Relaxed surfaces of La4Pb3 (I-43d)

Miller indices refer to the conventional cell with roughly a = 9.8 Å. A slab's termination, or an adsorbate's site, needn't be the most stable one. Unless it was free, the lattice is the bulk crystal's, which may come from another functional.

A (100) slab (48 La and 36 Pb atoms), relaxed in r2SCAN+rVV10 with the first 38 atoms held:
84
Lattice="9.8687 0 0 0 19.7374 0 0 0 30.4431" pbc="T T F"
Pb 4.934 1.234 12.073
Pb 0 8.635 12.073
Pb 4.934 11.102 12.073
Pb 0 18.504 12.073
La 8.083 1.785 12.754
La 6.72 8.083 12.754
La 8.083 11.654 12.754
La 6.72 17.952 12.754
Pb 7.402 4.934 13.306
Pb 7.402 14.803 13.306
La 4.253 4.253 13.858
La 0.682 5.616 13.858
La 4.253 14.121 13.858
La 0.682 15.485 13.858
Pb 1.234 2.467 14.54
Pb 3.701 7.402 14.54
Pb 1.234 12.336 14.54
Pb 3.701 17.27 14.54
La 4.253 0.682 15.222
La 0.682 9.187 15.222
La 4.253 10.55 15.222
La 0.682 19.056 15.222
Pb 7.402 0 15.773
Pb 7.402 9.869 15.773
La 8.083 3.149 16.325
La 6.72 6.72 16.325
La 8.083 13.018 16.325
La 6.72 16.588 16.325
Pb 4.934 3.701 17.007
Pb 0 6.168 17.007
Pb 4.934 13.569 17.007
Pb 0 16.037 17.007
La 1.785 3.149 17.689
La 3.149 6.72 17.689
La 1.785 13.018 17.689
La 3.149 16.588 17.689
Pb 2.467 0 18.241
Pb 2.467 9.869 18.241
La 3.624 6.66 8.086
La 3.624 16.529 8.086
Pb 2.516 9.544 8.49
Pb 2.516 19.413 8.49
La 5.572 0.58 9.013
La 9.241 9.295 9.03
La 5.572 10.449 9.013
La 9.241 19.164 9.03
Pb 6.469 7.356 9.422
Pb 6.469 17.224 9.422
Pb 8.4 2.45 9.542
Pb 8.4 12.319 9.542
La 9.211 5.553 10.362
La 9.211 15.422 10.362
La 5.763 4.273 10.502
La 5.763 14.142 10.502
Pb 2.558 5.024 10.721
Pb 2.558 14.893 10.721
La 1.816 1.897 11.138
La 1.816 11.766 11.138
La 3.117 8.159 11.477
La 3.117 18.027 11.477
La 5.547 0.663 18.643
La 9.258 9.198 18.646
La 5.547 10.532 18.643
La 9.258 19.067 18.646
Pb 8.452 2.454 19.65
Pb 8.452 12.323 19.65
Pb 6.35 7.405 19.652
Pb 6.35 17.274 19.652
La 5.537 4.152 20.226
La 9.265 5.709 20.222
La 5.537 14.021 20.226
La 9.265 15.578 20.222
Pb 2.468 4.93 20.51
Pb 2.468 14.799 20.51
La 1.479 1.798 21.214
La 3.456 8.062 21.216
La 1.479 11.667 21.214
La 3.456 17.931 21.216
Pb 4.565 1.308 21.739
Pb 0.368 8.552 21.739
Pb 4.565 11.176 21.739
Pb 0.368 18.421 21.739
La 7.399 9.861 21.854
La 7.399 19.73 21.854

A (100) slab (24 La and 18 Pb atoms), relaxed in r2SCAN+rVV10 with the first 17 atoms held:
42
Lattice="9.8687 0 0 0 9.8687 0 0 0 29.8912" pbc="T T F"
La 1.785 6.72 12.203
La 8.083 8.083 12.203
Pb 4.934 7.402 12.754
La 4.253 0.682 13.306
La 5.616 4.253 13.306
Pb 7.402 1.234 13.988
Pb 2.467 3.701 13.988
La 0.682 0.682 14.67
La 9.187 4.253 14.67
Pb 0 7.402 15.222
La 3.149 6.72 15.773
La 6.72 8.083 15.773
Pb 3.701 0 16.455
Pb 6.168 4.934 16.455
La 6.72 1.785 17.137
La 3.149 3.149 17.137
Pb 0 2.467 17.689
Pb 0 2.467 8.003
La 9.353 5.585 8.492
La 0.516 9.218 8.492
Pb 2.481 6.498 9.029
Pb 7.388 8.305 9.029
La 5.552 5.577 9.766
La 4.317 9.226 9.766
Pb 4.934 2.467 10.485
La 8.061 1.77 10.715
La 1.808 3.164 10.715
Pb 1.252 0.02 11.566
Pb 8.617 4.915 11.566
La 9.231 5.638 18.184
La 0.637 9.165 18.184
Pb 2.558 6.187 18.938
Pb 7.311 8.616 18.938
La 5.688 5.552 19.633
La 4.181 9.251 19.633
Pb 4.934 2.467 20.066
La 8.094 1.899 20.596
La 1.775 3.035 20.596
Pb 8.966 4.99 21.422
Pb 0.903 9.813 21.422
La 1.77 6.827 21.903
La 8.099 7.976 21.903

A (310) slab (32 La and 24 Pb atoms), relaxed in r2SCAN+rVV10 with the first 25 atoms held:
56
Lattice="9.8687 0 0 -4.9344 15.6038 0 0 0 27.774" pbc="T T F"
Pb -2.467 8.192 12.111
Pb 0 12.093 12.111
La 0.682 2.258 12.152
La 4.253 7.371 12.419
La 1.785 15.173 12.419
Pb 1.234 5.461 12.501
La 4.253 3.552 12.583
La -3.149 11.354 12.583
Pb 7.402 2.731 12.891
La 0.682 8.664 12.85
Pb 4.934 14.434 12.891
La -1.785 14.741 13.713
Pb 3.701 10.142 14.062
La 8.083 5.543 14.411
Pb 2.467 1.95 15.232
Pb 4.934 5.851 15.232
La 0.682 11.621 15.273
La 9.187 1.129 15.54
La 6.72 8.931 15.54
Pb 1.234 14.824 15.622
La 1.785 5.112 15.704
La 4.253 12.914 15.704
La 5.616 2.423 15.971
Pb 0 8.192 16.012
Pb -2.467 12.093 16.012
Pb -1.206 7.146 8.052
La 3.152 2.537 8.391
Pb 0.118 2.839 9.017
La 5.668 8.433 9.036
Pb 2.383 14.482 9.152
La 1.668 5.892 9.264
Pb -3.446 11.763 9.367
La -0.665 13.661 9.406
La 6.84 2.03 9.529
La -0.635 9.836 9.542
Pb 4.881 5.001 9.603
La -4.364 14.917 9.707
Pb 2.526 8.905 9.933
La 8.04 5.372 10.624
Pb 3.681 0.776 10.941
La 3.175 11.81 11.083
La 3.146 8.474 17.022
Pb 8.597 3.889 17.205
La -1.788 14.968 17.483
Pb 2.407 11.369 18.289
La 5.505 5.361 18.406
La -0.716 10.429 18.415
Pb 4.975 15.253 18.53
La 1.917 2.662 18.555
La -0.656 6.608 18.731
La 1.831 14.459 18.73
Pb 6.429 8.548 18.812
La 5.531 11.708 18.898
Pb 2.393 5.806 18.974
Pb 5.025 1.72 19.138
La 8.084 2.111 19.732

A (211) slab (24 La and 18 Pb atoms), relaxed in r2SCAN+rVV10 with the first 18 atoms held:
42
Lattice="8.5466 0 0 0 13.9565 0 0 0 27.3822" pbc="T T F"
La 3.88 0 11.504
La 8.153 6.978 11.504
La 5.304 9.503 11.849
La 1.031 11.431 11.849
La 2.605 3.489 12.406
La 6.879 3.489 12.406
Pb 0.712 0.872 12.909
Pb 4.985 6.106 12.909
La 2.455 7.942 13.863
Pb 7.834 9.595 13.916
Pb 3.561 11.34 13.916
La 6.729 12.992 13.863
Pb 4.985 1.745 14.42
Pb 0.712 5.234 14.42
La 2.455 0 15.533
La 6.729 6.978 15.533
La 8.153 2.525 15.878
La 3.88 4.453 15.878
La 2.573 2.14 8.089
La 6.846 4.839 8.089
La 8.367 10.332 8.575
La 4.094 10.602 8.575
Pb 6.197 7.92 8.765
Pb 1.924 13.015 8.765
Pb 5.058 2.791 9.804
Pb 0.785 4.188 9.804
La 8.013 0.898 9.915
La 3.74 6.08 9.915
Pb 2.095 8.776 10.353
Pb 6.368 12.158 10.353
La 1.186 10.426 16.673
La 5.459 10.509 16.673
Pb 3.481 7.748 16.901
Pb 7.754 13.187 16.901
Pb 2.2 2.668 17.924
Pb 6.473 4.31 17.924
La 5.17 1.122 17.951
La 0.897 5.856 17.951
Pb 7.716 8.58 18.334
Pb 3.442 12.355 18.334
La 1.042 0.094 19.288
La 5.315 6.884 19.288

A (321) slab (32 La and 24 Pb atoms), relaxed in r2SCAN+rVV10 with the first 27 atoms held:
56
Lattice="8.5466 0 0 -2.8489 21.3188 0 0 0 27.6477" pbc="T T F"
Pb 6.41 9.708 11.811
La -0.394 12.473 11.776
La -0.394 4.358 11.915
La 2.605 0.761 12.141
La 6.879 0.761 12.141
Pb 4.985 14.086 12.141
Pb -2.137 19.415 12.141
Pb 0.712 15.799 12.47
La 5.304 6.772 12.731
La 3.88 17.432 12.731
Pb 4.985 3.236 13.13
La 1.031 8.666 13.095
La 3.88 11.21 13.234
Pb 2.137 19.986 13.789
Pb 0.712 2.094 14.449
La 2.455 4.859 14.414
La -0.394 18.063 14.553
Pb -0.712 6.472 14.778
Pb 0.712 11.802 14.778
La -1.668 14.466 14.778
La 2.605 14.466 14.778
Pb 3.561 8.185 15.108
La 6.729 9.818 15.368
La 5.304 20.477 15.368
La 3.88 1.052 15.733
Pb 4.985 16.941 15.767
La 6.729 3.597 15.871
La 6.86 2.908 8.214
La 5.122 20.208 9.229
Pb 3.707 17.313 9.31
Pb 5.012 0.577 9.463
Pb 6.201 5.833 9.453
La -0.169 8.262 9.677
La 4.108 8.504 9.744
Pb 0.734 1.975 9.853
La 3.715 3.73 10.136
La 2.606 14.398 10.145
Pb 1.969 10.854 10.342
La -1.945 16.363 10.601
La 1.193 18.922 10.663
Pb 2.123 6.355 11.154
Pb 4.902 12.43 16.326
La 2.349 18.594 17.029
La 2.495 10.455 17.082
Pb 0.568 15.717 17.059
Pb 3.536 4.14 17.405
La 1.198 6.644 17.438
Pb -0.61 20.172 17.372
La 5.696 6.789 17.496
Pb 6.474 0.456 17.725
La -0.728 12.609 17.735
La 0.914 2.007 17.987
Pb -0.402 9.36 18.238
La -1.776 17.413 18.256
Pb 7.736 4.629 18.914
La 5.361 2.748 19.536

A (411) slab (40 La and 30 Pb atoms), relaxed in r2SCAN+rVV10 with the first 28 atoms held:
70
Lattice="13.9565 0 0 -6.9782 14.8031 0 0 0 27.7143" pbc="T T F"
Pb -4.361 13.158 11.661
La 6.978 3.971 11.753
Pb 6.106 7.402 12.243
La 3.489 5.443 12.273
La 11.431 2.694 12.472
La 7.942 10.096 12.472
Pb 5.234 11.925 12.533
Pb -2.617 9.046 12.824
La 6.978 14.662 12.916
La 3.489 1.331 13.436
Pb 0.872 3.29 13.406
La -0.964 5.984 13.635
La 2.525 13.386 13.635
Pb 1.745 7.813 13.696
Pb 9.595 4.934 13.987
La 0 10.55 14.079
La -3.489 12.022 14.599
Pb -0.872 13.981 14.569
La 7.942 1.872 14.798
La 4.453 9.274 14.798
Pb 5.234 3.701 14.859
Pb 11.34 0.822 15.15
La 6.978 6.439 15.242
Pb 7.851 9.869 15.732
La -3.489 7.91 15.762
La 2.525 5.162 15.961
La 6.014 12.563 15.961
Pb -5.234 14.392 16.023
La 4.733 4.35 8.091
Pb 7.789 4.939 8.758
La 10.389 3.061 8.986
La 6.132 7.649 9.052
La 2.345 0.228 9.175
Pb 8.663 9.631 9.167
Pb 2.848 6.646 9.292
La 6.899 12.237 9.631
Pb 13.081 0.79 9.67
La 0.935 3.62 10.147
La 3.445 13.595 10.091
La -2.583 10.903 10.241
Pb -1.721 5.328 10.289
Pb 4.238 2.398 10.47
La 0.116 7.988 10.64
Pb 0.802 11.463 10.837
La 3.468 9.489 11.123
La 9.563 6.868 11.159
Pb 8.773 1.211 11.338
La -0.925 14.252 11.364
La -0.009 2.323 16.367
Pb 2.593 11.568 16.368
Pb -0.793 5.778 16.844
La 4.501 1.008 17.039
La 0.926 8.519 17.005
Pb -1.736 10.346 16.98
La 10.444 3.814 17.124
Pb 4.214 7.456 17.629
La -0.078 13.064 17.622
Pb 7.805 1.499 18.018
La 3.633 14.565 18.136
Pb 8.576 6.194 18.158
La -4.454 11.714 18.207
La 5.924 4.333 18.298
Pb 2.663 3.132 18.563
La 6.954 8.834 18.628
La 3.692 10.354 19.051
Pb 6.249 12.15 19.213
Pb 12.389 2.102 19.333
La 1.094 0.235 19.432
La 0.156 4.664 19.632
Pb -2.674 13.852 19.596
